Relaxed surfaces of Sr2YGa2FS6 (P-421m)

Miller indices refer to the conventional cell with roughly a = 9.9 Å, c = 6.2 Å. A slab's termination, or an adsorbate's site, needn't be the most stable one. Unless it was free, the lattice is the bulk crystal's, which may come from another functional.

A (111) slab (6 F, 12 Ga, 36 S, 12 Sr and 6 Y atoms), relaxed in r2SCAN+rVV10 with the first 31 atoms held:
72
Lattice="11.6129 0 0 3.5284 11.0639 0 0 0 29.4322" pbc="T T F"
S 5.086 1.637 12.316
S 10.676 9.88 12.316
Ga 5.951 6.294 12.377
Ga 3.762 9.289 12.377
S 1.52 0.038 12.68
S 8.069 6.968 12.68
S 10.594 3.498 12.862
Sr 13.212 5.412 13.556
F 7.844 1.489 13.775
S 4.761 5.412 13.962
S 14.173 8.424 13.962
Ga 9.393 2.62 14.44
S 2.479 2.884 14.972
S 11.071 7.017 14.972
S 8.393 10.376 14.993
Y 1.028 0.751 15.114
Y 8.598 6.283 15.114
Sr 5.498 2.429 15.209
Sr 11.555 10.032 15.209
S 10.168 1.023 15.811
S 8.106 3.844 15.811
F 1.782 5.545 16.453
Sr 4.128 7.259 16.482
Ga 7.204 9.507 16.585
S 7.147 7.302 16.993
S 5.086 10.123 16.993
Ga 2.423 3.715 17.055
Ga 11.847 6.711 17.055
S 4.54 4.39 17.358
S 13.133 8.524 17.358
S 7.066 0.92 17.54
S 5.061 2.061 7.956
S 9.714 9.542 8.231
Ga 4.535 0.075 8.525
S 3.003 5.351 8.641
Sr 4.789 7.703 9.245
S 6.219 10.393 9.358
F 11.338 3.835 9.501
S 9.085 8.059 9.567
Ga 12.96 4.874 10.012
Y 4.431 3.389 10.128
Y 11.632 8.922 10.181
S 8.496 1.807 10.317
S 6.232 5.349 10.326
S 14.34 9.532 10.319
Sr 11.474 1.531 10.642
Sr 9.258 4.852 10.619
S 11.833 6.462 11.115
S 2.129 3.314 11.421
F 5.203 8.036 11.703
Ga 7.189 1.053 11.884
Sr 7.714 9.85 12.015
Sr 9.588 2.766 18.264
F 7.871 9.996 18.327
S 1.106 2.814 18.524
S 10.581 5.735 18.518
Ga 5.803 -0.001 19.147
Sr 1.7 0.134 19.723
Y 5.436 3.558 19.717
Sr 8.21 7.114 19.725
Y 12.609 9.636 19.714
S 5.414 8.202 20.147
S 10.428 0.698 20.214
S 7.872 4.195 20.213
S 4.412 1.258 20.365
S 10.107 9.354 20.364
Sr 12.518 4.91 20.65
Ga 3.804 7.027 20.959
S 3.837 4.863 21.356
S 13.366 7.716 21.355
F 10.881 3.712 21.663
Ga 9.289 2.546 22.056

A (201) slab (6 F, 12 Ga, 36 S, 12 Sr and 6 Y atoms), relaxed in r2SCAN+rVV10 with the first 26 atoms held:
72
Lattice="9.6894 0 0 0 16.0557 0 0 0 27.1895" pbc="T T F"
S 8.371 6.785 11.563
S 3.526 10.707 11.763
S 7.89 14.254 12.073
S 9.115 10.528 12.23
Ga 6.156 15.669 12.22
Sr 6.36 11.742 12.793
F 4.845 14.221 12.769
Ga 8.378 8.511 12.878
Sr 8.174 3.922 12.95
S 1.799 13.56 12.989
S 0.575 1.748 13.224
S 6.164 1.347 13.523
Y 4.845 7.284 13.595
Y 0 15.312 13.595
S 1.319 5.194 13.666
S 5.419 4.793 13.966
Sr 3.329 2.619 14.239
S 6.644 9.037 14.2
Ga 3.533 14.086 14.312
F 0 8.376 14.421
Sr 1.515 10.855 14.397
Ga 1.312 6.927 14.969
S 4.27 12.069 14.959
S 3.046 8.343 15.117
S 8.371 11.89 15.426
S 3.526 15.811 15.626
S 9.105 5.331 8.15
S 8.169 9.393 8.177
S 7.465 1.615 8.808
Ga 6.584 10.598 8.939
S 0.732 12.723 8.896
S 1.987 8.447 8.969
Ga 8.2 3.647 9.174
Sr 6.761 6.949 9.189
Sr 8.336 14.791 9.234
F 5.284 9.208 9.263
S 6.039 12.514 9.591
Y 0.434 10.4 9.76
S 1.167 16.009 10.05
S 5.213 15.64 10.178
Sr 3.072 13.594 10.343
Sr 1.341 5.762 10.396
Ga 3.564 8.951 10.439
Y 5.407 2.129 10.546
S 6.518 4.418 10.545
F 9.628 3.423 10.728
S 3.043 3.23 11.033
Ga 1.289 1.836 11.093
S 4.24 6.915 11.083
Ga 6.134 4.705 16.097
S 9.085 15.682 16.107
S 7.888 3.311 16.156
F 4.784 3.118 16.461
S 1.673 2.123 16.644
Y 0.563 4.412 16.643
Sr 6.186 0.779 16.794
Sr 7.916 9.003 16.846
Ga 8.409 13.646 16.751
S 0.368 6.957 17.012
S 6.012 6.587 17.139
Y 5.279 12.197 17.429
S 1.194 10.083 17.599
F 0.44 13.389 17.926
Ga 3.355 2.894 18.015
Sr 3.491 7.806 17.955
Sr 1.917 15.648 18
S 6.832 14.149 18.22
S 5.577 9.873 18.293
Ga 1.74 11.999 18.25
S 2.62 4.926 18.382
S 4.26 1.21 19.039
S 3.324 13.204 19.013

A (111) slab (6 F, 12 Ga, 36 S, 12 Sr and 6 Y atoms), relaxed in r2SCAN+rVV10 with the first 33 atoms held:
72
Lattice="11.6129 0 0 3.5284 11.0639 0 0 0 29.9726" pbc="T T F"
Sr 7.656 1.352 12.406
F 8.839 10.701 12.377
Ga 10.732 3.599 12.509
S 10.676 1.394 12.918
S 8.614 4.216 12.918
Ga 3.762 0.804 12.979
Ga 9.479 8.872 12.979
S 5.048 2.616 13.282
S 11.597 9.547 13.282
S 2.509 6.077 13.464
Sr 5.128 7.99 14.158
F 11.372 4.067 14.377
S 8.29 7.99 14.564
S 6.089 11.002 14.564
Ga 12.921 5.199 15.042
S 8.393 1.89 15.595
S 6.007 5.462 15.574
S 14.6 9.596 15.574
Y 4.556 3.329 15.716
Y 12.127 8.861 15.716
Sr 11.555 1.546 15.811
Sr 9.026 5.007 15.811
S 2.083 3.601 16.413
S 11.635 6.423 16.413
F 5.31 8.123 17.055
Sr 7.656 9.838 17.084
Ga 7.204 1.021 17.186
S 5.086 1.637 17.595
S 10.676 9.88 17.595
Ga 5.951 6.294 17.657
Ga 3.762 9.289 17.657
S 1.52 0.038 17.96
S 8.069 6.968 17.96
F 8.25 1.786 7.754
S 11.359 0.963 8.456
S 8.411 4.998 8.456
Ga 9.323 0.513 8.72
Ga 7.363 3.195 8.72
S 6.093 8.695 9.269
Sr 8.431 10.404 9.774
S 5.816 2.36 9.893
S 11.586 10.355 9.893
F 3.161 6.552 10.093
Ga 4.709 7.684 10.601
Y 0.474 0.298 10.912
S 2.904 1.203 10.931
S 11.952 4.49 10.949
Y 7.998 5.893 10.912
S 9.599 7.934 10.931
Sr 3.375 4.232 11.228
Sr 12.628 7.461 11.228
S 5.615 6.069 11.901
S 3.446 9.037 11.901
S 10.535 3.455 18.632
F 7.827 1.477 18.996
Sr 13.044 5.289 18.965
S 4.618 5.367 19.106
S 14.087 8.301 19.106
Ga 9.16 2.45 20.104
Y 0.842 1.256 20.257
Sr 5.182 2.629 20.336
Y 9.023 5.952 20.257
Sr 11.65 9.67 20.336
S 8.861 10.717 20.662
S 2.398 3.187 20.785
S 11.335 6.848 20.785
S 10.026 0.733 21.198
S 7.787 3.797 21.198
Sr 4.422 7.474 21.155
Ga 7.241 9.534 21.43
S 7.279 7.357 21.772
S 5.179 10.232 21.772

A (101) slab (4 F, 8 Ga, 24 S, 8 Sr and 4 Y atoms), relaxed in r2SCAN+rVV10 with the first 24 atoms held:
48
Lattice="9.6894 0 0 0 11.6129 0 0 0 26.9863" pbc="T T F"
Sr 3.329 10.014 11.214
S 1.319 1.019 11.53
S 3.526 6.851 11.569
S 5.419 0.542 11.679
Ga 8.378 4.409 11.889
S 9.115 6.527 11.95
Y 4.845 3.015 12.158
Sr 6.36 7.485 12.885
S 7.89 10.093 13.041
Ga 1.312 2.22 13.336
F 0 3.769 13.3
S 6.644 4.466 13.312
S 1.799 9.134 13.674
F 4.845 9.831 13.687
Ga 6.156 11.379 13.651
S 3.046 3.507 13.945
Sr 1.515 6.115 14.102
Y 0 10.585 14.828
S 4.27 7.072 15.036
Ga 3.533 9.19 15.097
S 0.575 1.445 15.307
S 8.371 6.748 15.417
S 6.164 0.968 15.456
Sr 8.174 3.586 15.772
S 8.077 6.769 7.772
S 1.779 5.714 8.323
F 4.9 6.593 8.571
Ga 6.455 7.604 8.822
Sr 1.331 3.014 9.312
Y 0.241 7.431 9.547
S 0.876 9.899 9.554
S 4.174 3.551 9.717
Ga 3.547 5.715 9.688
S 8.251 3.03 10.205
S 6.152 9.229 10.164
Sr 8.315 11.522 10.547
Sr 3.471 2.078 16.439
S 1.307 4.37 16.822
S 3.407 10.57 16.781
Ga 8.392 7.885 17.298
S 9.019 10.048 17.27
S 5.72 3.701 17.432
Y 5.086 6.168 17.439
Sr 6.176 10.585 17.674
Ga 1.61 5.996 18.165
F 0.055 7.007 18.415
S 6.624 7.886 18.663
S 3.232 6.83 19.214
